Relaxed surfaces of Sr2TaN3 (C2/c)

Miller indices refer to the conventional cell with roughly a = 6.0 Å, b = 11.2 Å, c = 12.5 Å, beta = 92.5°. A slab's termination, or an adsorbate's site, needn't be the most stable one. Unless it was free, the lattice is the bulk crystal's, which may come from another functional.

A (010) slab (24 N, 16 Sr and 8 Ta atoms), relaxed in r2SCAN:
48
Lattice="6.0138 0 0 0.4895 12.5836 0 0 0 25.5769" pbc="T T F"
Sr 1.896 8.036 7.841
Sr 4.852 10.839 7.841
N 4.355 7.929 8.168
N 2.393 10.946 8.168
Sr 1.422 0.891 8.667
Sr 4.836 5.401 8.667
N 4.782 0.389 8.967
N 1.477 5.903 8.967
N 3.129 3.146 9.108
N 0.122 3.146 9.826
Ta 4.524 2.028 9.912
Ta 1.734 4.264 9.912
Ta 4.749 8.347 9.993
N 0.367 9.438 10.044
Ta 1.999 10.528 9.993
N 3.374 9.438 10.918
N 4.953 6.762 11.015
N 1.795 12.113 11.015
Sr 1.689 7.235 11.323
Sr 5.059 11.64 11.323
N 4.177 1.629 11.769
N 2.082 4.663 11.769
Sr 1.579 1.821 12.197
Sr 4.679 4.471 12.197
Sr 4.831 8.113 13.38
Sr 1.917 10.763 13.38
N 1.414 7.921 13.808
N 5.334 10.955 13.808
Sr 4.451 0.943 14.254
Sr 1.807 5.348 14.254
N 1.701 0.47 14.562
N 4.557 5.821 14.562
N 0.122 3.146 14.659
N 3.129 3.146 15.533
Ta 1.497 2.055 15.584
Ta 4.761 4.236 15.584
Ta 1.762 8.319 15.665
Ta 4.986 10.556 15.665
N 3.374 9.438 15.751
N 0.367 9.438 16.468
N 2.02 6.681 16.61
N 4.728 12.195 16.61
Sr 4.674 7.182 16.91
Sr 2.074 11.693 16.91
N 1.103 1.638 17.409
N 5.156 4.654 17.409
Sr 4.658 1.744 17.736
Sr 1.6 4.548 17.736

A (001) slab (12 N, 8 Sr and 4 Ta atoms), relaxed in r2SCAN:
24
Lattice="6.0138 0 0 3.0069 5.6378 0 0 0 26.9493" pbc="T T F"
N 3.845 4.54 7.825
Sr 7.418 4.158 8.103
N 1.748 1.929 8.933
Ta 1.23 0.078 9.22
Sr 4.222 2.44 9.226
N 5.579 0.056 10.285
N 5.553 4.682 10.334
Ta 3.956 0.013 11.38
Sr 7.059 2.265 11.712
N 3.606 1.838 11.895
Sr 3.9 4.358 12.54
N 7.279 4.594 12.921
N 0.763 1.043 14.028
Sr 4.141 1.279 14.409
N 4.436 3.8 15.054
Sr 6.996 3.373 15.237
Ta 4.086 5.625 15.569
N 2.488 0.956 16.615
N 8.476 5.582 16.664
Sr 3.82 3.198 17.723
Ta 6.811 5.559 17.729
N 6.294 3.709 18.016
Sr 6.638 1.48 18.847
N 4.197 1.098 19.125

A (10-1) slab (48 N, 32 Sr and 16 Ta atoms), relaxed in r2SCAN:
96
Lattice="11.2756 0 0 0 13.7428 0 0 0 25.2924" pbc="T T F"
Ta 11.185 3.268 7.696
Ta 5.729 10.139 7.696
N 0.951 4.731 8.139
N 4.687 11.603 8.139
Sr 3.367 3.268 8.394
N 9.496 3.661 8.356
Sr 6.954 4.096 8.356
Sr 2.271 10.139 8.394
N 7.417 10.533 8.356
Sr 9.959 10.967 8.356
N 5.574 1.834 8.507
N 0.064 8.706 8.507
N 0.755 1.815 8.655
Sr 9.961 6.268 8.688
N 4.883 8.687 8.655
Sr 6.953 13.14 8.688
N 4.558 5.414 8.964
N 1.08 12.286 8.964
N 7.471 6.521 9.136
N 9.442 13.392 9.136
Ta 0.002 0.063 9.372
Sr 2.261 6.603 9.397
Ta 5.636 6.934 9.372
Sr 3.377 13.475 9.397
Ta 5.597 1.971 10.406
Ta 0.04 8.843 10.406
Sr 9.055 2.259 10.515
Sr 7.858 9.13 10.515
N 3.728 2.319 10.837
N 1.91 9.19 10.837
N 6.741 3.439 10.896
N 10.172 10.31 10.896
N 6.529 0.34 11.111
Sr 1.252 2.911 11.063
N 10.385 7.211 11.111
Sr 4.385 9.782 11.063
N 0.148 0.334 11.307
N 5.49 7.205 11.307
N 1.86 5.443 11.619
N 3.778 12.314 11.619
N 10.241 4.205 11.732
Sr 4.346 4.725 11.733
N 6.672 11.076 11.732
Sr 1.292 11.596 11.733
Sr 7.931 5.512 11.83
Sr 8.982 12.383 11.83
Ta 0.009 5.746 12.064
Ta 5.629 12.617 12.064
Ta 11.267 0.745 13.228
Ta 5.646 7.616 13.228
Sr 3.344 0.979 13.463
Sr 2.293 7.85 13.463
Sr 6.93 1.766 13.559
N 1.034 2.286 13.561
Sr 9.983 8.638 13.559
N 4.603 9.157 13.561
N 9.415 1.048 13.673
N 7.498 7.919 13.673
N 11.128 6.157 13.985
N 5.786 13.029 13.985
Sr 10.023 3.58 14.23
N 4.747 6.151 14.181
Sr 6.89 10.451 14.23
N 0.891 13.022 14.181
N 4.534 3.052 14.397
N 1.104 9.923 14.397
N 7.547 4.172 14.455
N 9.366 11.043 14.455
Sr 2.22 4.232 14.778
Sr 3.417 11.103 14.778
Ta 5.678 4.519 14.886
Ta 11.235 11.391 14.886
Ta 11.274 6.428 15.92
Sr 7.899 6.759 15.895
Ta 5.64 13.299 15.92
Sr 9.015 13.63 15.895
N 1.834 6.841 16.156
N 3.804 13.713 16.156
N 6.718 1.076 16.329
N 10.195 7.948 16.329
Sr 1.315 0.222 16.604
N 10.521 4.675 16.637
Sr 4.323 7.094 16.604
N 6.393 11.547 16.637
N 5.702 4.656 16.785
N 11.212 11.528 16.785
Sr 4.322 2.395 16.936
N 1.78 2.829 16.937
Sr 7.909 3.223 16.898
Sr 1.316 9.267 16.936
N 3.858 9.701 16.937
Sr 9.005 10.094 16.898
N 10.324 1.759 17.153
N 6.589 8.631 17.153
Ta 0.091 3.223 17.596
Ta 5.547 10.094 17.596

A (101) slab (48 N, 32 Sr and 16 Ta atoms), relaxed in r2SCAN with the first 36 atoms held:
96
Lattice="11.2756 0 0 0 14.1648 0 0 0 25.5951" pbc="T T F"
Sr 6.946 5.653 10.951
Sr 9.968 12.735 10.951
N 1.053 5.406 11.447
N 4.584 12.489 11.447
N 5.639 1.291 11.462
N 10.348 1.291 11.462
N 4.584 4.257 11.477
N 6.565 8.373 11.462
N 11.274 8.373 11.462
N 1.053 11.34 11.477
Sr 9.968 4.011 11.973
Sr 6.946 11.093 11.973
Sr 2.27 3.244 12.243
Sr 3.368 10.326 12.243
Ta 5.658 3.009 12.418
Ta 11.256 10.091 12.418
N 7.473 3.617 12.553
N 9.441 10.7 12.553
N 1.835 0.345 13.043
N 3.803 7.427 13.043
Ta 0.02 0.953 13.177
Ta 5.618 8.035 13.177
Sr 7.907 0.718 13.353
Sr 9.006 7.801 13.353
Sr 1.308 7.033 13.622
Sr 4.33 14.116 13.622
N 0.001 2.671 14.133
N 4.711 2.671 14.133
N 10.222 5.638 14.148
N 6.691 6.787 14.118
N 0.927 9.754 14.133
N 5.636 9.754 14.133
N 6.691 12.72 14.148
N 10.222 13.869 14.118
Sr 4.33 5.391 14.644
Sr 1.308 12.474 14.644
Ta 5.527 5.29 7.881
Ta 0.111 12.373 7.881
N 3.84 4.713 8.325
Sr 9.226 5.207 8.306
N 1.798 11.796 8.325
Sr 7.687 12.29 8.306
Sr 1.368 4.427 8.638
Sr 4.27 11.509 8.638
N 6.715 4.053 8.654
N 0.23 6.722 8.684
N 10.198 11.136 8.654
N 5.408 13.804 8.684
N 5.829 6.881 8.878
N 11.084 13.964 8.878
N 10.265 3.06 8.968
N 6.648 10.142 8.968
Sr 4.354 2.446 9.314
Sr 1.284 9.529 9.314
Ta 11.261 1.612 9.716
Ta 5.652 8.694 9.716
Sr 7.95 2.015 9.829
Sr 8.963 9.098 9.829
N 1.799 2.155 9.917
N 3.839 9.238 9.917
Ta 11.141 6.64 10.548
Ta 5.772 13.723 10.548
N 9.295 6.08 10.598
N 7.619 13.163 10.598
Sr 3.427 6.373 10.655
Sr 2.21 13.455 10.655
Sr 7.848 4.671 14.94
Sr 9.065 11.754 14.94
Ta 0.135 4.404 15.047
N 1.981 4.964 14.997
Ta 5.503 11.486 15.047
N 3.657 12.046 14.997
N 7.437 1.806 15.678
N 9.476 8.889 15.678
Sr 2.313 1.946 15.766
Sr 3.325 9.029 15.766
Ta 5.624 2.35 15.879
Ta 0.014 9.432 15.879
Sr 9.991 1.516 16.281
Sr 6.922 8.598 16.281
N 4.627 0.902 16.627
N 1.011 7.985 16.627
N 5.446 4.163 16.717
N 0.191 11.245 16.717
N 11.046 4.322 16.911
N 4.56 6.991 16.942
N 5.867 11.405 16.911
N 1.077 14.073 16.942
Sr 9.908 6.617 16.957
Sr 7.006 13.7 16.957
Sr 2.049 5.837 17.289
N 7.436 6.331 17.27
Sr 3.589 12.919 17.289
N 9.477 13.413 17.27
Ta 5.749 5.754 17.714
Ta 11.165 12.836 17.714

A (111) slab (36 N, 24 Sr and 12 Ta atoms), relaxed in r2SCAN with the first 24 atoms held:
72
Lattice="6.3895 0 0 3.0605 13.8302 0 0 0 29.1805" pbc="T T F"
Ta 1.691 5.904 12.528
Sr 3.571 3.141 12.647
N 5.715 1.629 12.946
N 7.009 7.419 12.919
Sr 6.071 9.842 13.117
N 3.48 6.131 13.183
N 7.293 4.318 13.384
Sr 4.388 13.587 13.481
N 3.25 11.052 13.78
N 6.746 12.662 14.026
Ta 6.538 2.725 14.256
Sr 2.785 8.369 14.405
Sr 5.524 6.082 14.775
Ta 8.16 11.726 14.925
N 1.563 1.789 15.155
N 5.059 3.399 15.4
Sr 3.921 0.864 15.699
N 7.406 10.133 15.797
N 4.829 8.32 15.997
Sr 2.238 4.609 16.064
N 8.984 12.822 16.235
N 7.689 7.032 16.262
Sr 4.738 11.31 16.534
Ta 6.618 8.547 16.653
Ta 4.432 8.101 7.607
N 3.452 6.56 8.16
N 3.507 9.579 8.201
N 2.028 3.666 8.42
Sr 6.373 5.337 8.403
N 5.995 8.005 8.643
Sr 8.438 12.092 8.726
Sr 3.882 1.75 8.796
N 6.041 13.062 8.942
Ta 3.022 4.96 9.288
N 6.208 0.588 9.43
Sr 5.467 10.513 9.627
Sr 1.922 8.303 9.81
N 4.655 4.163 9.986
Ta 4.609 13.752 10.059
N 1.655 5.67 10.561
Sr 6.827 2.888 10.764
N 7.7 10.602 11.014
N 4.045 12.189 11.103
N 2.43 1.208 11.239
Sr 5.026 6.869 11.273
N 4.086 9.158 11.516
Sr 7.577 13.531 11.693
Ta 3.056 10.706 11.85
Ta 5.253 3.745 17.331
Sr 0.732 0.92 17.488
N 4.223 5.293 17.664
Sr 3.283 7.582 17.907
N 5.879 13.243 17.942
N 4.264 2.262 18.078
N 6.999 3.849 18.167
Sr 7.871 11.563 18.416
N 6.654 8.781 18.62
Ta 3.7 0.699 19.121
N 3.654 10.288 19.194
Sr 6.387 6.148 19.37
Sr 2.842 3.938 19.553
N 5.43 0.033 19.751
Ta 5.287 9.491 19.893
N 2.268 1.389 20.238
Sr 4.427 12.701 20.385
Sr 6.261 2.359 20.455
N 2.314 6.446 20.537
Sr 8.325 9.114 20.777
N 6.281 10.785 20.76
N 4.802 4.872 20.979
N 4.857 7.891 21.02
Ta 3.877 6.35 21.573

A (11-1) slab (36 N, 24 Sr and 12 Ta atoms), relaxed in r2SCAN with the first 26 atoms held:
72
Lattice="6.3895 0 0 -2.5997 13.4947 0 0 0 29.4803" pbc="T T F"
N 2.364 8.92 11.884
N -0.675 10.325 12.648
Sr 4.838 1.143 12.694
Ta 0.149 12.028 12.778
N -1.331 13.318 13.096
Sr 4.507 8.077 13.176
N 0.39 2.773 13.434
N 0.786 6.728 13.503
Sr 2.555 4.5 13.792
N 1.563 12.018 14.076
Ta 1.46 1.434 14.245
Sr 1.327 9.4 14.362
N 3.25 2.062 14.541
N 4.599 5.605 14.94
Sr 3.921 11.761 15.118
Ta -0.002 6.232 15.235
N 3.686 9.144 15.404
Sr 5.294 3.167 15.688
N 0.673 0.939 15.978
N 1.069 4.894 16.047
Sr 0.741 13.084 16.305
N 0.19 7.844 16.384
Ta -1.29 9.133 16.702
Sr 3.011 6.523 16.787
N -0.466 10.836 16.832
N 2.885 12.241 17.596
Ta 2.726 9.944 7.74
Sr -1.153 12.51 8.031
N 1.428 11.293 8.187
N 1.96 8.367 8.251
N 3.256 0.732 8.594
Sr 0.417 5.991 8.565
Sr 5.202 2.612 8.824
N 4.218 5.06 8.894
N 4.236 10.162 8.865
Ta 1.79 12.938 9.287
N 6.18 0.172 9.449
Sr 3.948 7.535 9.658
N 1.111 3.878 9.776
Sr 0.334 9.765 10.092
Ta 2.958 4.42 10.219
Sr 1.785 1.383 10.631
N -0.052 7.265 10.615
N 3.895 2.979 11.089
N 1.026 12.457 11.051
Sr 3.505 11.156 11.441
N 2.941 5.94 11.506
Sr -0.53 4.596 11.775
Ta 1.482 7.228 11.786
Ta -0.023 0.438 17.694
Sr 1.989 3.071 17.705
N 4.907 1.726 17.974
Sr 1.743 10.005 18.039
N 3.953 4.688 18.391
N 4.223 8.705 18.43
Sr -0.326 6.284 18.849
N 1.511 0.401 18.866
Ta 4.891 3.246 19.261
Sr -1.475 11.396 19.389
N 0.348 3.789 19.704
Sr 3.9 0.132 19.822
N 1.668 7.494 20.031
Ta 3.459 8.223 20.193
N 3.631 2.606 20.587
N 1.012 10.999 20.615
Sr 2.646 5.054 20.657
Sr 1.041 1.675 20.915
N 4.592 6.934 20.887
N 3.288 12.795 21.23
N 3.821 9.868 21.293
Sr 0.012 8.651 21.449
Ta 2.523 11.217 21.74

A (112) slab (36 N, 24 Sr and 12 Ta atoms), relaxed in r2SCAN with the first 30 atoms held:
72
Lattice="6.3895 0 0 -0.499 16.743 0 0 0 29.2626" pbc="T T F"
Sr 2.512 9.172 11.981
N 1.499 2.344 12.309
Sr 1.965 5.093 12.485
Sr 5.615 7.391 12.79
N 6.081 10.14 12.965
Sr 5.068 3.312 13.294
Sr 0.828 12.653 13.41
N 5.216 14.6 13.437
Sr 3.072 16.135 13.586
N 3.187 11.61 13.664
N 4.13 5.575 14.182
Ta 1.691 2.071 14.269
N 1.27 6.885 14.3
Ta 4.601 10.455 14.255
N 0.903 0.306 14.632
N 3.846 8.678 14.631
N 3.48 2.099 14.963
Ta 3.059 6.913 14.993
Ta -0.35 15.272 15.007
N 0.62 3.41 15.081
N 1.064 14.117 15.598
Sr 1.178 9.592 15.676
N 5.424 11.127 15.826
Sr 3.422 13.074 15.853
Sr 6.071 5.672 15.969
N 4.56 15.587 16.297
Sr 5.524 1.593 16.473
Sr 2.785 3.891 16.778
N 3.25 6.64 16.953
Sr 1.739 16.555 17.282
Sr 0.65 16.274 8.081
N 1.945 14.033 8.796
Sr 2.151 11.282 9.063
N 2.379 1.049 9.473
Sr 1.278 7.069 9.461
N 5.835 15.312 9.868
Sr 3.457 15.86 9.905
N 0.746 9.311 10.05
Ta 4.48 5.512 10.229
Ta 0.815 14.03 10.322
N 4.009 10.581 10.503
N 0.273 12.181 10.795
N 3.741 3.91 10.885
N 6.196 5.798 10.947
N 3.336 6.822 10.929
Ta 2.969 2.062 10.978
Ta 5.861 10.439 10.978
N 4.286 0.953 11.766
Sr 4.007 13.047 11.77
N 1.938 14.677 11.767
Sr 0.318 0.044 11.871
Sr 4.431 8.941 17.391
N 0.463 8.031 17.497
N 2.312 11.05 17.496
Sr 0.244 12.68 17.493
N 1.413 2.163 18.333
N 4.943 3.186 18.316
Ta 1.78 6.922 18.284
Ta 4.779 15.289 18.285
N 1.008 5.074 18.378
N 3.978 13.546 18.468
N 0.241 15.146 18.759
Ta 3.435 11.697 18.941
Ta 0.27 3.473 19.034
N 3.505 16.416 19.213
Sr 0.794 9.867 19.358
N 4.805 10.415 19.394
Sr 3.472 1.916 19.802
N 2.37 7.935 19.79
Sr 2.1 14.445 20.2
N 2.306 11.694 20.466
Sr 3.601 9.453 21.182

A (11-2) slab (36 N, 24 Sr and 12 Ta atoms), relaxed in r2SCAN with the first 28 atoms held:
72
Lattice="6.3895 0 0 0.9597 16.1862 0 0 0 27.7771" pbc="T T F"
N 3.616 5.715 11.825
Sr 4.157 8.522 11.827
Sr 6.751 11.001 11.825
N 0.903 13.809 11.826
Sr 3.571 12.624 12.55
Sr 1.278 0.15 12.762
Sr 5.385 3.682 12.782
N 6.516 8.597 12.897
N 3.22 1.928 12.969
N 1.039 5.085 13.537
N 5.059 15.203 13.549
Ta 2.829 5.773 13.626
Ta 6.538 13.878 13.641
N 2.364 10.645 13.74
N 5.715 12.216 14.037
Ta 1.54 8.983 14.136
Ta 4.29 0.902 14.151
N 6.08 1.59 14.24
N 3.02 7.658 14.228
N 3.899 4.747 14.808
N 1.563 14.264 14.88
Sr 1.734 2.992 14.995
Sr 5.841 6.525 15.015
Sr 4.507 10.237 15.227
N 3.503 0.96 15.952
N 0.786 9.052 15.951
Sr 1.327 11.86 15.952
Sr 3.921 14.339 15.951
N 3.901 10.21 7.835
Sr 3.186 7.717 7.911
Sr 1.746 0.218 8.751
Sr 6.086 9.573 8.845
Sr 5.148 12.869 8.763
N 7.002 14.761 8.94
N 2.806 5.446 9.005
Ta 5.469 2.474 9.353
Ta 2.934 10.543 9.43
N 1.318 11.805 9.433
N 3.776 1.735 9.581
N 5.157 7.337 9.596
N 2.105 8.868 9.858
Ta 4.355 5.646 10.021
Ta 1.68 13.661 9.995
N 3.503 14.395 9.951
N 5.71 4.155 10.212
N 0.268 1.436 10.365
N 4.427 10.924 10.67
Sr 2.196 3.292 10.839
Sr 5.568 15.804 10.82
Sr 1.03 6.808 10.883
Sr 4.923 3.383 16.938
Sr 7.049 16.054 16.894
Sr 2.511 7.057 16.957
N 3.651 11.937 17.107
N 0.462 5.239 17.412
N 1.408 2.52 17.565
Ta 2.764 1.029 17.756
N 4.575 8.466 17.826
Ta 6.398 9.2 17.782
N 5.973 13.993 17.919
N 3.343 4.94 18.196
N 2.921 15.524 18.181
N 6.761 11.056 18.344
Ta 5.144 12.319 18.347
Ta 1.65 4.201 18.424
N 4.313 1.229 18.772
N 1.077 8.1 18.837
Sr 1.993 13.288 18.932
Sr 5.373 6.457 19.026
Sr 2.931 9.992 19.014
N 4.178 12.651 19.942
Sr 4.893 15.145 19.866
